Relaxed structures: InSe

Films of InSe with (001) faces were cut to different thicknesses. Each has the bulk's composition, and bare surfaces. The in-plane lattice was held at the bulk's, and all atoms relaxed.

InSe (Fm-3m), relaxed in r2SCAN+SOC:
{"group": "Fm-3m", "cell": {"a": 5.862}, "sites": [["In", "4a", 0, 0, 0], ["Se", "4b", 0, 0, 0.5]]}

The (001) surface of InSe (Fm-3m), 8.7 Å film, relaxed in r2SCAN:
6
Lattice="4.1457 0 0 0 4.1457 0 0 0 18.8079" pbc="T T F"
Se 0 0 6.363
In 2.073 2.073 6.494
In 0 0 9.404
Se 2.073 2.073 9.404
In 2.073 2.073 12.314
Se 0 0 12.445

The (001) surface of InSe (Fm-3m), 8.7 Å film, relaxed in PBEsol:
6
Lattice="4.1077 0 0 0 4.1077 0 0 0 18.8079" pbc="T T F"
Se 0 0 6.38
In 2.054 2.054 6.518
In 0 0 9.404
Se 2.054 2.054 9.404
In 2.054 2.054 12.29
Se 0 0 12.428

The (001) surface of InSe (Fm-3m), 8.7 Å film, relaxed in r2SCAN+SOC:
6
Lattice="4.1452 0 0 0 4.1452 0 0 0 18.8079" pbc="T T F"
Se 0 0 6.37
In 2.073 2.073 6.497
In 0 0 9.404
Se 2.073 2.073 9.404
In 2.073 2.073 12.311
Se 0 0 12.438

The (001) surface of InSe (Fm-3m), 11.6 Å film, relaxed in r2SCAN:
8
Lattice="4.1457 0 0 0 4.1457 0 0 0 21.7118" pbc="T T F"
Se 0 0 6.337
In 2.073 2.073 6.512
In 0 0 9.242
Se 2.073 2.073 9.362
Se 0 0 12.35
In 2.073 2.073 12.47
In 0 0 15.199
Se 2.073 2.073 15.374

The (001) surface of InSe (Fm-3m), 11.6 Å film, relaxed in PBEsol:
8
Lattice="4.1077 0 0 0 4.1077 0 0 0 21.7118" pbc="T T F"
Se 0 0 6.359
In 2.054 2.054 6.562
In 0 0 9.248
Se 2.054 2.054 9.391
Se 0 0 12.321
In 2.054 2.054 12.463
In 0 0 15.15
Se 2.054 2.054 15.353

The (001) surface of InSe (Fm-3m), 11.6 Å film, relaxed in r2SCAN+SOC:
8
Lattice="4.1452 0 0 0 4.1452 0 0 0 21.7118" pbc="T T F"
Se 0 0 6.334
In 2.073 2.073 6.511
In 0 0 9.238
Se 2.073 2.073 9.361
Se 0 0 12.351
In 2.073 2.073 12.474
In 0 0 15.201
Se 2.073 2.073 15.378

The (001) surface of InSe (Fm-3m), 14.5 Å film, relaxed in r2SCAN:
10
Lattice="4.1457 0 0 0 4.1457 0 0 0 24.6158" pbc="T T F"
Se 0 0 6.317
In 2.073 2.073 6.445
In 0 0 9.26
Se 2.073 2.073 9.32
Se 0 0 12.308
In 2.073 2.073 12.308
Se 2.073 2.073 15.296
In 0 0 15.356
In 2.073 2.073 18.171
Se 0 0 18.298

The (001) surface of InSe (Fm-3m), 14.5 Å film, relaxed in PBEsol:
10
Lattice="4.1077 0 0 0 4.1077 0 0 0 24.6158" pbc="T T F"
Se 0 0 6.371
In 2.054 2.054 6.518
In 0 0 9.299
Se 2.054 2.054 9.365
Se 0 0 12.308
In 2.054 2.054 12.308
In 0 0 15.317
Se 2.054 2.054 15.251
In 2.054 2.054 18.097
Se 0 0 18.245

The (001) surface of InSe (Fm-3m), 14.5 Å film, relaxed in r2SCAN+SOC:
10
Lattice="4.1452 0 0 0 4.1452 0 0 0 24.6158" pbc="T T F"
Se 0 0 6.317
In 2.073 2.073 6.448
In 0 0 9.26
Se 2.073 2.073 9.321
Se 0 0 12.308
In 2.073 2.073 12.308
Se 2.073 2.073 15.295
In 0 0 15.356
In 2.073 2.073 18.167
Se 0 0 18.299

The (001) surface of InSe (Fm-3m), 17.4 Å film, relaxed in r2SCAN:
12
Lattice="4.1457 0 0 0 4.1457 0 0 0 27.5197" pbc="T T F"
Se 0 0 6.255
In 2.073 2.073 6.406
In 0 0 9.177
Se 2.073 2.073 9.278
Se 0 0 12.268
In 2.073 2.073 12.314
In 0 0 15.206
Se 2.073 2.073 15.252
Se 0 0 18.242
In 2.073 2.073 18.343
In 0 0 21.114
Se 2.073 2.073 21.265

The (001) surface of InSe (Fm-3m), 17.4 Å film, relaxed in PBEsol:
12
Lattice="4.1077 0 0 0 4.1077 0 0 0 27.5197" pbc="T T F"
Se 0 0 6.325
In 2.054 2.054 6.497
In 0 0 9.235
Se 2.054 2.054 9.343
Se 0 0 12.277
In 2.054 2.054 12.337
In 0 0 15.183
Se 2.054 2.054 15.243
Se 0 0 18.177
In 2.054 2.054 18.285
In 0 0 21.023
Se 2.054 2.054 21.194

The (001) surface of InSe (Fm-3m), 17.4 Å film, relaxed in r2SCAN+SOC:
12
Lattice="4.1452 0 0 0 4.1452 0 0 0 27.5197" pbc="T T F"
Se 0 0 6.259
In 2.073 2.073 6.412
In 0 0 9.179
Se 2.073 2.073 9.281
Se 0 0 12.268
In 2.073 2.073 12.315
In 0 0 15.204
Se 2.073 2.073 15.251
Se 0 0 18.238
In 2.073 2.073 18.341
In 0 0 21.108
Se 2.073 2.073 21.261
